Relaxed point defects in Cu4Ti3O8 (R-3m)

Each is one defect in a periodic cell, named by the atoms that it adds and removes. Nearby atoms may have rearranged, and its site needn't be the most stable one. Unless it was free, the lattice is the bulk crystal's, which may come from another functional.

One O vacancy (Cu24O47Ti18, charge +2), loosely relaxed in r2SCAN:
89
Lattice="2.9918 8.6365 -5.6779 8.9753 1.7273 5.6779 8.9753 -1.7273 -5.6779" pbc="T T T"
O 12.052 6.83 -9.512
Ti 11.709 5.089 -8.523
Ti 10.372 2.478 -8.312
Ti 13.566 7.407 -8.238
O 8.891 3.282 -7.483
O 7.426 6.187 -7.464
O 10.581 6.194 -7.497
O 11.906 3.417 -7.449
O 13.317 5.868 -7.38
Cu 6.056 3.41 -5.655
Cu 8.837 3.533 -5.687
Cu 14.861 3.463 -5.686
Cu 4.471 6.111 -5.667
Cu 10.399 6.082 -5.685
Cu 16.403 6.111 -5.698
Cu 5.951 8.493 -5.658
Cu 9.022 8.513 -5.702
Cu 14.935 8.574 -5.681
Cu 12.109 3.451 -5.629
Cu 13.448 6.024 -5.585
Cu 7.511 6.088 -5.644
O 7.393 0.859 -3.867
O 8.916 3.602 -3.872
O 14.855 3.678 -3.878
O 4.262 5.982 -3.868
O 10.284 5.979 -3.865
O 16.274 6.041 -3.879
O 8.97 8.594 -3.895
O 15.009 8.642 -3.868
O 11.978 8.769 -3.915
O 18.043 8.824 -3.944
O 5.88 8.851 -3.878
O 13.138 0.898 -3.838
O 11.996 3.442 -3.803
O 5.975 3.451 -3.843
O 19.452 5.895 -3.831
O 7.571 6.005 -3.825
O 13.554 6.115 -3.781
Ti 7.622 -0.775 -2.954
Ti 10.406 4.312 -2.989
Ti 4.437 4.362 -2.981
Ti 16.383 4.376 -3.028
Ti 10.525 9.406 -2.887
Ti 7.406 4.392 -2.806
Ti 13.375 4.547 -2.825
Ti 6.063 1.743 -2.7
Ti 8.897 6.915 -2.71
Ti 14.977 6.999 -2.644
Ti 12.168 1.863 -2.485
O 9.13 -0.146 -1.902
O 14.9 -0.132 -1.892
O 3.016 -0.139 -1.829
O 6.088 -0.027 -1.829
O 11.954 0.002 -1.817
O 10.585 2.619 -1.845
O 4.649 2.687 -1.755
O 7.391 2.701 -1.775
O 16.44 2.699 -1.824
O 5.93 5.034 -1.821
O 11.886 5.045 -1.79
O 8.959 5.17 -1.792
O 14.956 5.23 -1.793
O 7.534 7.923 -1.845
O 10.311 7.851 -1.782
O 13.607 7.925 -1.789
Cu 2.923 1.822 -1.661
O 1.212 2.587 -1.725
O 13.447 2.799 -1.67
Cu 9.103 0.015 -0.065
Cu 14.991 0.029 -0.082
Cu 7.501 2.592 0.031
Cu 10.404 2.598 -0.016
Cu 16.307 2.675 -0.011
Cu 9.037 5.137 0.024
Cu 11.872 5.154 0.034
Cu 10.388 7.718 0.032
Cu 12.013 10.179 0.014
Cu 13.512 2.692 0.13
Cu 4.573 2.771 0.085
O 7.551 2.47 1.834
O 10.298 2.553 1.812
O 8.916 5.143 1.835
O 13.613 2.559 1.925
O 11.911 5.28 1.864
Ti 13.585 0.836 2.729
Ti 4.55 0.941 2.707
Ti 10.51 0.955 2.724
Ti 8.75 3.462 2.968
O 8.952 1.682 3.87

One O vacancy (Cu24O47Ti18, charge +3, atomic moments summing to 1 μB), loosely relaxed in r2SCAN:
89
Lattice="2.9918 8.6365 -5.6779 8.9753 1.7273 5.6779 8.9753 -1.7273 -5.6779" pbc="T T T"
O 12.068 6.815 -9.498
Ti 11.729 5.086 -8.541
Ti 10.311 2.541 -8.236
Ti 13.577 7.397 -8.226
O 10.597 6.161 -7.49
O 8.842 3.316 -7.448
O 11.898 3.428 -7.426
O 13.33 5.854 -7.372
O 7.421 6.203 -7.444
Cu 14.84 3.405 -5.652
Cu 4.501 6.112 -5.657
Cu 10.397 6.077 -5.67
Cu 16.426 6.135 -5.691
Cu 8.982 8.548 -5.696
Cu 5.985 8.62 -5.72
Cu 14.964 8.591 -5.688
Cu 6.047 3.41 -5.647
Cu 8.804 3.539 -5.648
Cu 12.066 3.496 -5.603
Cu 13.424 6.024 -5.566
Cu 7.489 6.108 -5.622
Cu 3.086 8.443 -5.644
O 13.111 0.906 -3.879
O 14.825 3.68 -3.859
O 4.264 5.895 -3.87
O 16.268 6.034 -3.867
O 8.975 8.615 -3.887
O 15.02 8.63 -3.867
O 11.968 8.82 -3.922
O 18.065 8.802 -3.944
O 5.873 8.851 -3.91
O 7.418 0.853 -3.842
O 5.97 3.445 -3.826
O 11.966 3.477 -3.78
O 8.896 3.599 -3.829
O 19.471 5.858 -3.831
O 7.55 6.021 -3.8
O 10.263 5.972 -3.846
O 13.543 6.133 -3.757
Ti 16.346 4.323 -3.018
Ti 7.629 -0.798 -2.929
Ti 10.392 4.333 -2.927
Ti 4.455 4.356 -2.868
Ti 16.606 9.45 -2.946
Cu 2.964 1.712 -2.757
Ti 7.416 4.414 -2.848
Ti 13.342 4.57 -2.795
Ti 6.121 1.743 -2.693
Ti 8.908 6.945 -2.67
Ti 15.032 6.964 -2.669
Ti 12.144 1.872 -2.505
O 9.14 -0.165 -1.893
O 14.889 -0.103 -1.914
O 3.044 -0.034 -1.883
O 6.101 -0.044 -1.827
O 11.96 0.006 -1.831
O 4.547 2.569 -1.806
O 10.584 2.619 -1.808
O 16.446 2.711 -1.791
O 5.902 4.99 -1.782
O 8.931 5.19 -1.761
O 14.945 5.227 -1.784
O 10.316 7.889 -1.779
O 7.536 7.955 -1.842
O 13.636 7.968 -1.779
O 1.262 2.635 -1.695
O 7.357 2.707 -1.737
O 13.444 2.798 -1.709
O 11.865 5.063 -1.741
Cu 9.112 0.034 -0.064
Cu 14.967 0.035 -0.087
Cu 4.483 2.649 0.022
Cu 10.446 2.602 0.028
Cu 16.322 2.675 0.018
Cu 10.405 7.701 0.032
Cu 7.508 2.636 0.062
Cu 13.597 2.627 0.073
Cu 9.018 5.138 0.059
Cu 11.84 5.113 0.089
O 7.623 2.535 1.86
O 13.66 2.524 1.871
O 10.408 2.595 1.881
O 8.922 5.153 1.88
O 11.904 5.157 1.938
Ti 4.508 0.948 2.645
Ti 10.464 0.836 2.722
Ti 7.474 0.863 2.834
Ti 8.807 3.476 3.061
O 8.958 1.68 3.897

One Cu vacancy (Cu23O48Ti18, charge -1), loosely relaxed in r2SCAN:
89
Lattice="2.9918 8.6365 -5.6779 8.9753 1.7273 5.6779 8.9753 -1.7273 -5.6779" pbc="T T T"
O 11.972 6.926 -9.612
Ti 11.968 5.226 -8.625
O 8.971 3.316 -7.507
O 11.968 3.481 -7.501
O 7.35 6.102 -7.526
O 10.606 6.115 -7.541
O 13.333 6.117 -7.543
Cu 7.439 0.981 -5.657
Cu 10.496 0.963 -5.66
Cu 8.978 3.435 -5.683
Cu 5.984 3.459 -5.677
Cu 11.952 3.455 -5.685
Cu 7.473 6.026 -5.709
Cu 10.461 6.019 -5.725
Cu 13.466 6.028 -5.725
Cu 16.46 6.028 -5.711
Cu 17.859 8.627 -5.674
O 7.343 0.823 -3.851
O 10.609 0.826 -3.853
O 5.989 3.447 -3.858
O 11.964 3.447 -3.866
O 8.979 3.592 -3.86
O 14.953 3.595 -3.862
O 4.37 5.947 -3.887
O 7.609 5.955 -3.891
O 10.342 5.951 -3.903
O 13.59 5.955 -3.902
O 16.325 5.959 -3.895
O 19.571 5.951 -3.889
O 8.989 8.654 -3.872
O 14.945 8.654 -3.869
O 6.003 8.799 -3.884
O 11.968 8.804 -3.853
O 17.936 8.794 -3.876
O 13.332 0.811 -3.832
Ti 7.515 -0.882 -2.923
Ti 10.441 -0.884 -2.928
Ti 16.459 4.314 -2.855
Ti 8.986 6.92 -2.897
Ti 14.954 6.915 -2.894
Ti 4.491 -0.862 -2.84
Ti 13.462 -0.861 -2.839
Ti 5.99 1.721 -2.786
Ti 11.958 1.717 -2.783
Ti 1.497 4.319 -2.841
Ti 4.482 4.324 -2.823
Ti 7.482 4.32 -2.84
Ti 10.471 4.319 -2.839
Ti 13.465 4.32 -2.839
Ti 10.507 9.521 -2.757
Ti 13.427 9.517 -2.755
O 3.009 -0.156 -1.807
O 8.978 -0.168 -1.831
O 14.943 -0.161 -1.8
O 6.001 -0.015 -1.808
O 11.954 -0.014 -1.806
O 1.374 2.689 -1.79
O 4.62 2.681 -1.785
O 7.354 2.684 -1.779
O 10.602 2.688 -1.776
O 13.334 2.685 -1.79
O 16.574 2.695 -1.789
O 5.991 5.044 -1.819
O 11.966 5.046 -1.822
O 8.98 5.194 -1.813
O 14.955 5.193 -1.819
O 7.613 7.83 -1.848
O 10.333 7.814 -1.827
O 13.603 7.815 -1.825
Cu 3.086 0.008 -0.008
Cu 5.989 -0.001 -0.001
Cu 8.976 -0.001 -0.002
Cu 11.962 0.007 0.001
Cu 4.488 2.615 0.031
Cu 7.479 2.614 0.045
Cu 10.485 2.623 0.048
Cu 13.467 2.615 0.029
Cu 5.984 5.183 -0.002
Cu 8.991 5.187 0.005
Cu 11.966 5.2 0.002
Cu 10.44 7.679 -0.018
Cu 13.515 7.666 -0.018
O 13.594 2.538 1.844
O 8.975 5.162 1.821
O 11.974 5.322 1.825
O 7.613 2.524 1.863
O 10.337 2.525 1.864
Ti 8.976 3.418 2.947
O 8.974 1.718 3.932

One Ti vacancy (Cu24O48Ti17, charge -4), relaxed in r2SCAN:
89
Lattice="2.9918 8.6365 -5.6779 8.9753 1.7273 5.6779 8.9753 -1.7273 -5.6779" pbc="T T T"
O 11.968 6.911 -9.575
Ti 12.065 5.19 -8.494
Ti 10.421 7.738 -8.507
O 13.408 6.19 -7.597
O 9.09 3.342 -7.456
O 12.009 3.462 -7.457
O 10.668 6.105 -7.487
O 7.586 6.189 -7.316
Cu 16.529 6.038 -5.779
Cu 13.404 6.123 -5.799
Cu 7.5 0.914 -5.685
Cu 10.553 0.912 -5.709
Cu 6.014 3.502 -5.661
Cu 10.474 6.044 -5.681
Cu 8.968 8.619 -5.711
Cu 14.929 8.592 -5.698
Cu 17.934 8.573 -5.703
Cu 9.003 3.463 -5.644
Cu 11.977 3.476 -5.649
Cu 7.542 5.969 -5.561
Cu 4.414 6.054 -5.58
O 16.606 5.804 -4.024
O 13.358 5.906 -4.042
O 5.964 8.862 -3.956
O 7.36 0.757 -3.876
O 10.597 0.878 -3.895
O 13.33 0.855 -3.869
O 10.277 5.985 -3.874
O 19.681 5.981 -3.874
O 8.934 8.629 -3.902
O 14.941 8.599 -3.907
O 18.006 8.729 -3.895
O 11.853 8.75 -3.902
O 6.002 3.427 -3.838
O 11.965 3.49 -3.843
O 8.97 3.589 -3.826
O 14.956 3.675 -3.801
O 4.462 5.936 -3.779
O 7.536 5.901 -3.762
Ti 10.431 -0.727 -2.969
Ti 5.888 1.618 -2.951
Ti 10.522 4.352 -2.851
Ti 13.537 4.628 -2.875
Ti 8.882 6.9 -2.867
Ti 13.481 9.275 -2.868
Ti 4.513 4.284 -2.767
Ti 16.436 4.543 -2.813
Ti 16.379 9.195 -2.805
Ti 12.068 1.839 -2.734
Ti 7.518 4.186 -2.71
O 2.994 -0.217 -1.88
O 8.981 -0.133 -1.853
O 7.506 7.882 -1.903
O 14.892 -0.153 -1.839
O 5.987 -0.032 -1.839
O 11.95 0.031 -1.844
O 4.622 2.598 -1.814
O 7.355 2.579 -1.786
O 1.44 2.667 -1.841
O 10.594 2.698 -1.805
O 13.344 2.71 -1.791
O 16.661 2.686 -1.8
O 11.913 5.09 -1.784
O 8.976 5.18 -1.783
O 14.977 5.221 -1.774
O 10.237 7.837 -1.809
O 6.003 4.958 -1.723
O 13.313 8.015 -1.657
Cu 2.959 0.097 -0.09
Cu 8.948 -0.007 -0.035
Cu 7.396 2.545 0.029
Cu 10.452 2.541 0.004
Cu 4.489 2.589 -0.003
Cu 13.462 2.591 -0.003
Cu 8.988 5.244 0.023
Cu 11.983 5.245 0.024
Cu 10.469 7.772 -0.002
Cu 11.954 10.302 -0.024
Cu 6.019 5.085 0.088
O 7.536 2.515 1.84
O 10.264 2.498 1.797
O 13.584 2.474 1.785
O 9.029 5.178 1.822
O 12.034 5.335 1.838
Ti 4.462 0.896 2.765
Ti 8.977 3.455 2.84
Ti 10.465 6.043 2.812
Ti 7.484 0.871 2.861
O 8.922 1.731 3.854

One interstitial O atom (Cu24O49Ti18, charge -2), loosely relaxed in r2SCAN:
91
Lattice="2.9918 8.6365 -5.6779 8.9753 1.7273 5.6779 8.9753 -1.7273 -5.6779" pbc="T T T"
O 11.973 6.909 -9.522
Ti 12.127 5.141 -8.429
Ti 10.512 7.702 -8.368
Ti 16.474 7.791 -8.397
O 9.047 3.306 -7.656
O 11.95 3.414 -7.514
O 7.337 6.136 -7.496
O 13.407 6.223 -7.48
O 10.661 6.127 -7.381
Cu 10.509 0.964 -5.806
Cu 9.101 3.453 -5.824
Cu 11.811 3.367 -5.711
Cu 7.451 6.133 -5.687
Cu 13.474 6.165 -5.664
Cu 18.044 8.541 -5.652
Cu 20.757 8.501 -5.655
Cu 6.061 8.621 -5.678
Cu 8.872 8.586 -5.654
Cu 14.842 8.582 -5.667
Cu 4.524 6.058 -5.595
Cu 10.507 6.051 -5.589
Cu 16.333 6.07 -5.641
O 10.638 0.818 -3.972
O 9.005 3.623 -3.995
O 5.995 3.396 -3.853
O 11.944 3.441 -3.9
O 14.906 3.609 -3.885
O 7.617 6.024 -3.888
O 14.922 8.644 -3.851
O 6.017 8.798 -3.869
O 11.984 8.772 -3.869
O 7.379 0.733 -3.808
O 13.358 0.783 -3.8
O 4.454 5.972 -3.772
O 10.347 6 -3.795
O 13.549 6.021 -3.85
O 16.255 6.006 -3.833
O 19.684 6.221 -3.814
O 8.939 8.617 -3.846
O 17.987 8.754 -3.837
Ti 7.503 4.348 -3.065
Ti 10.481 -0.815 -3.008
Ti 13.469 4.343 -2.97
Ti 6.129 1.712 -2.782
Ti 12.004 1.748 -2.8
Ti 10.484 4.323 -2.792
Ti 16.482 4.415 -2.802
Ti 9.019 6.914 -2.713
Ti 14.895 6.959 -2.69
Ti 4.508 4.249 -2.633
O 1.357 2.728 -1.962
O 8.928 5.123 -1.859
O 14.968 -0.155 -1.8
O 3.007 -0.124 -1.817
O 9.015 -0.115 -1.83
O 5.979 -0.036 -1.785
O 11.935 0.022 -1.805
O 7.436 2.65 -1.849
O 10.573 2.641 -1.822
O 13.315 2.679 -1.825
O 6.09 4.987 -1.823
O 11.951 4.993 -1.838
O 14.904 5.188 -1.797
O 7.589 7.836 -1.765
O 10.331 7.888 -1.812
O 4.698 2.591 -1.718
O 16.503 2.698 -1.707
O 13.561 7.886 -1.742
Cu 9.057 0.014 -0.013
Cu 7.533 2.639 -0.021
Cu 10.364 2.551 -0.006
Cu 13.453 2.708 -0.001
Cu 8.69 4.936 -0.029
Cu 6.066 5.099 -0.007
Cu 12.143 5.079 -0.009
Cu 14.741 5.084 0.019
Cu 10.503 7.996 0.015
Cu 4.517 2.549 0.078
Cu 16.352 2.513 0.072
O 10.348 5.985 0.442
O 7.574 2.51 1.807
O 10.304 2.516 1.817
O 13.622 2.511 1.807
O 8.681 5.037 1.833
O 12.24 5.256 1.845
Ti 10.487 6.047 2.291
Ti 7.499 0.862 2.688
Ti 13.498 0.879 2.697
Ti 10.499 0.995 2.869
Ti 8.88 3.525 3.015
O 8.938 1.719 3.881

One interstitial O atom (Cu24O49Ti18, charge -1, atomic moments summing to 1 μB), loosely relaxed in r2SCAN:
91
Lattice="2.9918 8.6365 -5.6779 8.9753 1.7273 5.6779 8.9753 -1.7273 -5.6779" pbc="T T T"
O 11.976 6.891 -9.524
Ti 12.139 5.135 -8.427
Ti 10.515 7.695 -8.364
Ti 16.479 7.792 -8.394
O 9.055 3.305 -7.641
O 11.944 3.407 -7.508
O 7.337 6.138 -7.498
O 13.407 6.209 -7.484
O 10.656 6.107 -7.398
Cu 10.512 0.966 -5.796
Cu 9.084 3.451 -5.807
Cu 11.805 3.374 -5.706
Cu 7.447 6.13 -5.687
Cu 13.478 6.162 -5.67
Cu 20.793 8.512 -5.658
Cu 6.064 8.621 -5.679
Cu 8.87 8.588 -5.656
Cu 14.839 8.577 -5.669
Cu 18.042 8.561 -5.657
Cu 10.471 6.022 -5.606
Cu 4.535 6.058 -5.595
Cu 16.318 6.081 -5.644
O 10.643 0.819 -3.963
O 8.991 3.617 -3.979
O 11.944 3.441 -3.896
O 14.926 3.615 -3.879
O 7.609 6.02 -3.885
O 13.557 6.022 -3.857
O 14.928 8.647 -3.854
O 6.021 8.797 -3.868
O 11.989 8.778 -3.877
O 7.383 0.736 -3.806
O 13.36 0.784 -3.799
O 5.981 3.402 -3.848
O 4.453 5.964 -3.775
O 10.333 5.989 -3.807
O 16.265 5.999 -3.832
O 19.688 6.168 -3.829
O 8.943 8.619 -3.848
O 17.99 8.752 -3.845
Ti 7.498 4.351 -3.057
Ti 10.488 -0.817 -3.014
Ti 13.47 4.346 -2.977
Ti 6.131 1.708 -2.791
Ti 12.012 1.746 -2.793
Ti 10.482 4.319 -2.792
Ti 16.473 4.431 -2.786
Ti 9.022 6.913 -2.727
Ti 14.89 6.966 -2.693
Ti 4.502 4.238 -2.631
O 1.356 2.732 -1.947
O 11.954 5.001 -1.851
O 14.979 -0.159 -1.797
O 3.011 -0.121 -1.82
O 9.014 -0.128 -1.834
O 5.981 -0.039 -1.788
O 11.937 0.017 -1.806
O 10.576 2.647 -1.815
O 7.425 2.651 -1.837
O 13.321 2.688 -1.822
O 6.071 4.986 -1.809
O 8.922 5.124 -1.844
O 14.904 5.194 -1.792
O 7.6 7.834 -1.766
O 10.343 7.882 -1.826
O 4.683 2.59 -1.725
O 16.508 2.704 -1.712
O 13.565 7.893 -1.743
Cu 9.056 0.009 -0.018
Cu 10.373 2.542 0.001
Cu 7.525 2.64 -0.015
Cu 13.461 2.705 -0.003
Cu 8.698 4.958 -0.009
Cu 6.055 5.112 0.002
Cu 12.12 5.125 -0.023
Cu 14.737 5.114 0.023
Cu 10.544 7.937 0.003
Cu 4.502 2.548 0.075
Cu 16.377 2.526 0.073
O 10.292 5.98 0.378
O 7.583 2.522 1.808
O 10.302 2.532 1.823
O 13.624 2.511 1.803
O 8.717 5.057 1.842
O 12.188 5.281 1.834
Ti 10.475 6.043 2.338
Ti 7.507 0.858 2.679
Ti 13.505 0.877 2.701
Ti 10.509 1.002 2.861
Ti 8.881 3.515 3.033
O 8.941 1.715 3.882

One interstitial Cu atom (Cu25O48Ti18, charge +1), loosely relaxed in r2SCAN:
91
Lattice="2.9918 8.6365 -5.6779 8.9753 1.7273 5.6779 8.9753 -1.7273 -5.6779" pbc="T T T"
O 11.948 6.851 -9.525
Ti 7.553 7.572 -8.45
Ti 13.486 7.652 -8.47
Ti 11.732 5.144 -8.419
O 9.033 3.307 -7.499
O 11.937 3.395 -7.478
O 7.335 6.024 -7.493
O 13.305 6.029 -7.503
O 10.525 6.151 -7.464
Cu 10.457 0.8 -5.68
Cu 11.933 3.387 -5.668
Cu 9.061 3.471 -5.692
Cu 7.635 5.9 -5.709
Cu 13.453 5.959 -5.688
Cu 10.418 6.079 -5.653
Cu 16.38 6.075 -5.687
Cu 8.972 8.603 -5.67
Cu 14.978 8.608 -5.664
Cu 18.019 8.634 -5.675
Cu 5.977 6.856 -3.983
O 10.548 0.722 -3.864
O 7.333 0.837 -3.857
O 13.309 0.816 -3.862
O 11.979 3.424 -3.859
O 9.051 3.581 -3.877
O 15.013 3.576 -3.875
O 4.283 5.946 -3.865
O 7.671 5.929 -3.862
O 13.546 5.892 -3.873
O 19.545 5.903 -3.859
O 16.296 6.012 -3.877
O 8.964 8.624 -3.852
O 14.962 8.623 -3.852
O 6.009 8.8 -3.866
O 12.035 8.772 -3.889
O 17.988 8.769 -3.863
O 5.994 3.439 -3.847
O 10.353 6.036 -3.837
Ti 7.535 -0.749 -2.904
Ti 5.802 1.685 -2.868
Ti 10.608 4.481 -2.861
Ti 10.563 9.375 -2.945
Ti 13.57 -0.675 -2.802
Ti 11.759 1.718 -2.823
Ti 7.612 4.102 -2.832
Ti 13.588 4.107 -2.833
Ti 16.56 4.508 -2.836
Ti 14.724 6.892 -2.849
Ti 4.569 4.389 -2.75
Ti 8.892 6.919 -2.703
O 8.996 -0.177 -1.822
O 3.051 -0.143 -1.827
O 15.026 -0.138 -1.807
O 5.986 -0.021 -1.811
O 11.949 -0.009 -1.798
O 1.339 2.612 -1.809
O 7.354 2.603 -1.8
O 13.312 2.571 -1.813
O 4.595 2.678 -1.795
O 10.562 2.684 -1.807
O 16.521 2.715 -1.794
O 6.054 5.049 -1.83
O 12.028 5.011 -1.803
O 9.015 5.148 -1.796
O 14.951 5.171 -1.81
O 10.346 7.835 -1.804
O 7.558 7.881 -1.817
O 13.539 7.871 -1.828
Cu 9.016 -0.001 -0.019
Cu 3.046 0.139 -0.034
Cu 7.483 2.533 0.007
Cu 13.445 2.516 -0.004
Cu 4.419 2.602 0.008
Cu 10.408 2.632 0.004
Cu 16.404 2.628 0.01
Cu 8.937 5.083 0.016
Cu 12.063 5.137 0.004
Cu 6.074 5.2 -0.013
Cu 14.94 5.163 0.011
Cu 10.488 7.732 0.004
Cu 13.266 7.709 -0.04
Cu 11.927 10.262 0.013
O 7.586 2.485 1.824
O 13.57 2.467 1.806
O 10.31 2.569 1.817
O 8.948 5.147 1.827
O 12.038 5.271 1.815
Ti 10.567 1.037 2.807
Ti 10.553 5.844 2.753
Ti 8.783 3.447 2.952
O 8.976 1.695 3.874

One interstitial Cu atom (Cu25O48Ti18, charge +2, atomic moments summing to 1 μB), loosely relaxed in r2SCAN:
91
Lattice="2.9918 8.6365 -5.6779 8.9753 1.7273 5.6779 8.9753 -1.7273 -5.6779" pbc="T T T"
O 11.956 6.911 -9.522
Ti 11.738 5.192 -8.451
Ti 7.506 7.618 -8.446
Ti 13.414 7.786 -8.373
O 9.014 3.335 -7.544
O 11.969 3.442 -7.499
O 7.317 6.05 -7.507
O 10.512 6.177 -7.497
O 13.277 6.096 -7.442
Cu 10.466 0.78 -5.682
Cu 7.453 0.959 -5.698
Cu 6.053 3.424 -5.707
Cu 9.01 3.445 -5.721
Cu 12.015 3.442 -5.685
Cu 7.529 5.906 -5.717
Cu 10.475 6.047 -5.687
Cu 16.411 6.04 -5.74
Cu 4.451 6.138 -5.658
Cu 3.048 8.604 -5.659
Cu 9.003 8.611 -5.693
Cu 11.974 8.625 -5.671
Cu 14.985 8.626 -5.662
Cu 17.937 8.581 -5.688
Cu 13.349 6.015 -5.626
Cu 5.958 8.579 -5.633
O 10.601 0.687 -3.87
O 13.325 0.71 -3.901
O 7.311 0.861 -3.883
O 5.984 3.417 -3.891
O 12.017 3.398 -3.874
O 9.07 3.515 -3.898
O 15.018 3.593 -3.924
O 7.668 5.882 -3.907
O 10.406 5.916 -3.873
O 19.588 5.963 -3.881
O 16.278 6.059 -3.928
O 9.005 8.581 -3.879
O 11.994 8.78 -3.856
O 17.943 8.794 -3.888
O 13.523 5.906 -3.829
O 4.427 6.071 -3.82
O 5.952 8.624 -3.79
O 14.929 8.65 -3.847
Ti 7.482 -0.764 -2.993
Ti 16.537 4.514 -2.972
Ti 11.9 1.692 -2.88
Ti 7.612 4.092 -2.922
Ti 4.505 4.328 -2.922
Ti 9.046 6.822 -2.896
Cu 5.989 6.876 -2.86
Ti 10.554 9.388 -2.861
Ti 5.807 1.68 -2.834
Ti 13.6 4.136 -2.83
Ti 1.536 4.191 -2.778
Ti 10.598 4.327 -2.777
Ti 14.718 6.916 -2.829
O 6.029 5.137 -1.908
O 7.529 7.715 -1.896
O 14.938 -0.237 -1.806
O 3.031 -0.134 -1.782
O 8.929 -0.129 -1.81
O 5.975 -0.013 -1.827
O 11.984 -0.026 -1.802
O 1.342 2.625 -1.813
O 10.626 2.603 -1.82
O 13.364 2.555 -1.837
O 7.323 2.662 -1.788
O 16.543 2.739 -1.83
O 4.589 2.752 -1.819
O 12.04 4.959 -1.803
O 9.02 5.106 -1.839
O 14.989 5.173 -1.845
O 10.32 7.772 -1.816
O 13.533 7.89 -1.796
Cu 6.065 5.206 -0.068
Cu 13.451 2.52 -0.012
Cu 4.48 2.589 -0.021
Cu 7.394 2.565 0.025
Cu 10.448 2.617 -0.004
Cu 8.966 5.126 -0.022
Cu 12.025 5.164 -0.008
Cu 10.484 7.731 -0.009
O 7.539 2.47 1.84
O 13.554 2.511 1.811
O 10.303 2.561 1.808
O 8.986 5.178 1.795
O 11.999 5.357 1.788
Ti 4.564 0.912 2.82
Ti 10.541 1.048 2.832
Ti 8.762 3.475 2.872
O 8.954 1.738 3.878

One interstitial Ti atom (Cu24O48Ti19, charge +4), loosely relaxed in r2SCAN:
91
Lattice="2.9918 8.6365 -5.6779 8.9753 1.7273 5.6779 8.9753 -1.7273 -5.6779" pbc="T T T"
O 11.979 6.867 -9.559
Ti 11.817 5.159 -8.451
Ti 7.488 7.651 -8.411
O 9.019 3.341 -7.574
O 13.491 5.999 -7.554
O 11.982 3.412 -7.529
O 7.322 6.049 -7.501
O 10.604 6.129 -7.49
Cu 8.947 3.518 -5.763
Cu 10.548 0.79 -5.736
Cu 7.502 0.944 -5.681
Cu 12.02 3.377 -5.715
Cu 7.473 5.978 -5.698
Cu 13.47 5.998 -5.701
Cu 10.46 6.052 -5.694
Cu 16.384 6.075 -5.702
Cu 17.937 8.549 -5.675
Cu 5.976 8.604 -5.711
Cu 8.987 8.587 -5.694
Cu 11.957 8.58 -5.703
Cu 14.993 8.566 -5.695
O 10.63 0.72 -3.92
O 7.377 0.8 -3.871
O 13.33 0.759 -3.89
O 5.992 3.413 -3.881
O 11.979 3.383 -3.904
O 8.947 3.598 -3.947
O 14.977 3.578 -3.907
O 13.531 5.933 -3.886
O 4.503 6.03 -3.867
O 7.483 6.022 -3.852
O 10.292 5.98 -3.898
O 16.285 6.019 -3.896
O 19.642 5.983 -3.892
O 5.998 8.593 -3.862
O 8.986 8.598 -3.872
O 14.966 8.637 -3.88
O 11.983 8.778 -3.902
O 17.948 8.751 -3.873
Ti 7.455 -0.867 -2.993
Ti 16.474 4.444 -2.955
Ti 5.999 6.87 -2.951
Ti 10.396 -0.764 -2.861
Ti 5.903 1.633 -2.929
Ti 4.427 4.171 -2.886
Ti 13.523 4.247 -2.917
Ti 10.549 4.308 -2.896
Ti 7.576 4.111 -2.833
Ti 9.122 6.889 -2.765
Ti 14.769 6.925 -2.824
Ti 11.955 1.734 -2.739
O 10.554 2.644 -1.864
O 1.394 2.666 -1.859
O 11.944 4.997 -1.883
O 5.993 5.172 -1.897
O 14.936 5.174 -1.85
O 7.472 7.731 -1.872
O 8.995 -0.198 -1.83
O 14.948 -0.21 -1.803
O 3.005 -0.13 -1.847
O 6.007 -0.037 -1.832
O 11.97 -0.042 -1.839
O 7.338 2.646 -1.787
O 13.331 2.631 -1.826
O 4.615 2.667 -1.824
O 16.569 2.74 -1.808
O 8.995 5.137 -1.845
O 10.35 7.836 -1.806
O 13.535 7.887 -1.85
Cu 11.984 5.208 -0.083
Cu 13.453 2.532 -0.016
Cu 4.487 2.578 -0.017
Cu 7.429 2.605 0.026
Cu 10.403 2.614 -0.039
Cu 8.958 5.117 -0.027
Cu 6.005 5.175 -0.047
Cu 14.991 5.17 -0.029
Cu 10.551 7.772 -0.012
Cu 13.418 7.801 -0.041
Cu 12.003 10.277 -0.023
O 12.012 5.346 1.727
O 7.566 2.526 1.839
O 13.595 2.476 1.794
O 10.293 2.572 1.774
O 8.962 5.175 1.784
Ti 7.558 0.849 2.704
Ti 10.532 1.01 2.721
Ti 4.597 0.983 2.812
Ti 10.433 5.984 2.817
Ti 8.858 3.487 2.954
O 8.975 1.72 3.84
